Relaxed crystal structures

RhPtGe (P-62m), relaxed in r2SCAN:
{"group": "P-62m", "cell": {"a": 6.444, "c": 3.712}, "sites": [["Pt", "3g", 0.6056, 0, 0.5], ["Rh", "3f", 0.2639, 0, 0], ["Ge", "2c", "1/3", "2/3", 0], ["Ge", "1b", 0, 0, 0.5]]}

RhPtGe (Pnma), relaxed in r2SCAN:
{"group": "Pnma", "cell": {"a": 5.74, "b": 3.988, "c": 7.681}, "sites": [["Rh", "4c", 0.0322, 0.25, 0.686], ["Pt", "4c", 0.1508, 0.25, 0.0713], ["Ge", "4c", 0.7168, 0.25, 0.1104]]}

IrBeGe (Pnma), relaxed in r2SCAN:
{"group": "Pnma", "cell": {"a": 5.464, "b": 3.601, "c": 7.851}, "sites": [["Ge", "4c", 0.0841, 0.25, 0.6372], ["Be", "4c", 0.1207, 0.25, 0.023], ["Ir", "4c", 0.7532, 0.25, 0.1653]]}
